Relaxed crystal structures

LiSrP (P-62m), relaxed in PBE:
{"group": "P-62m", "cell": {"a": 7.342, "c": 4.338}, "sites": [["Li", "3f", 0.2335, 0, 0], ["Sr", "3g", 0.5804, 0, 0.5], ["P", "1b", 0, 0, 0.5], ["P", "2c", "1/3", "2/3", 0]]}

LiSrSb (P-62m), relaxed in PBE:
{"group": "P-62m", "cell": {"a": 7.902, "c": 4.759}, "sites": [["Li", "3f", 0.2352, 0, 0], ["Sr", "3g", 0.576, 0, 0.5], ["Sb", "1b", 0, 0, 0.5], ["Sb", "2c", "1/3", "2/3", 0]]}

LaHSe (P-62m), relaxed in PBE:
{"group": "P-62m", "cell": {"a": 7.211, "c": 4.15}, "sites": [["H", "3f", 0.2322, 0, 0], ["Se", "3g", 0.5872, 0, 0.5], ["La", "1b", 0, 0, 0.5], ["La", "2c", "1/3", "2/3", 0]]}

YHSe (P-62m), relaxed in PBE:
{"group": "P-62m", "cell": {"a": 6.962, "c": 3.829}, "sites": [["H", "3f", 0.2182, 0, 0], ["Se", "3g", 0.5932, 0, 0.5], ["Y", "1b", 0, 0, 0.5], ["Y", "2c", "1/3", "2/3", 0]]}

LaSeCl (P-62m), relaxed in PBE:
{"group": "P-62m", "cell": {"a": 7.815, "c": 4.6}, "sites": [["Se", "3f", 0.2638, 0, 0], ["Cl", "3g", 0.5949, 0, 0.5], ["La", "1b", 0, 0, 0.5], ["La", "2c", "1/3", "2/3", 0]]}

LaSeCl (P-62m), relaxed in PBE:
{"group": "P-62m", "cell": {"a": 7.777, "c": 4.374}, "sites": [["Cl", "3f", 0.2494, 0, 0], ["Se", "3g", 0.5938, 0, 0.5], ["La", "1b", 0, 0, 0.5], ["La", "2c", "1/3", "2/3", 0]]}

NdSeCl (P-62m), relaxed in PBE:
{"group": "P-62m", "cell": {"a": 7.688, "c": 4.282}, "sites": [["Cl", "3f", 0.25, 0, 0], ["Se", "3g", 0.5959, 0, 0.5], ["Nd", "1b", 0, 0, 0.5], ["Nd", "2c", "1/3", "2/3", 0]]}

La2YSe3Cl3 (P-62m), relaxed in PBE:
{"group": "P-62m", "cell": {"a": 7.704, "c": 4.27}, "sites": [["Cl", "3f", 0.2411, 0, 0], ["Se", "3g", 0.6001, 0, 0.5], ["Y", "1b", 0, 0, 0.5], ["La", "2c", "1/3", "2/3", 0]]}

LaSeBr (P-62m), relaxed in PBE:
{"group": "P-62m", "cell": {"a": 8.051, "c": 4.426}, "sites": [["Br", "3f", 0.2549, 0, 0], ["Se", "3g", 0.5969, 0, 0.5], ["La", "1b", 0, 0, 0.5], ["La", "2c", "1/3", "2/3", 0]]}

KNaO (P-62m), relaxed in PBE:
{"group": "P-62m", "cell": {"a": 6.538, "c": 4.112}, "sites": [["Na", "3f", 0.2711, 0, 0], ["K", "3g", 0.5898, 0, 0.5], ["O", "1b", 0, 0, 0.5], ["O", "2c", "1/3", "2/3", 0]]}

Li3Sr3SbP2 (P-62m), relaxed in PBE:
{"group": "P-62m", "cell": {"a": 7.485, "c": 4.467}, "sites": [["Li", "3f", 0.2465, 0, 0], ["Sr", "3g", 0.5591, 0, 0.5], ["Sb", "1b", 0, 0, 0.5], ["P", "2c", "1/3", "2/3", 0]]}

LiCaP (P-62m), relaxed in PBE:
{"group": "P-62m", "cell": {"a": 6.987, "c": 4.141}, "sites": [["Li", "3f", 0.2359, 0, 0], ["Ca", "3g", 0.5794, 0, 0.5], ["P", "1b", 0, 0, 0.5], ["P", "2c", "1/3", "2/3", 0]]}

Li3Ca3SbP2 (P-62m), relaxed in PBE:
{"group": "P-62m", "cell": {"a": 7.131, "c": 4.287}, "sites": [["Li", "3f", 0.2514, 0, 0], ["Ca", "3g", 0.5579, 0, 0.5], ["Sb", "1b", 0, 0, 0.5], ["P", "2c", "1/3", "2/3", 0]]}
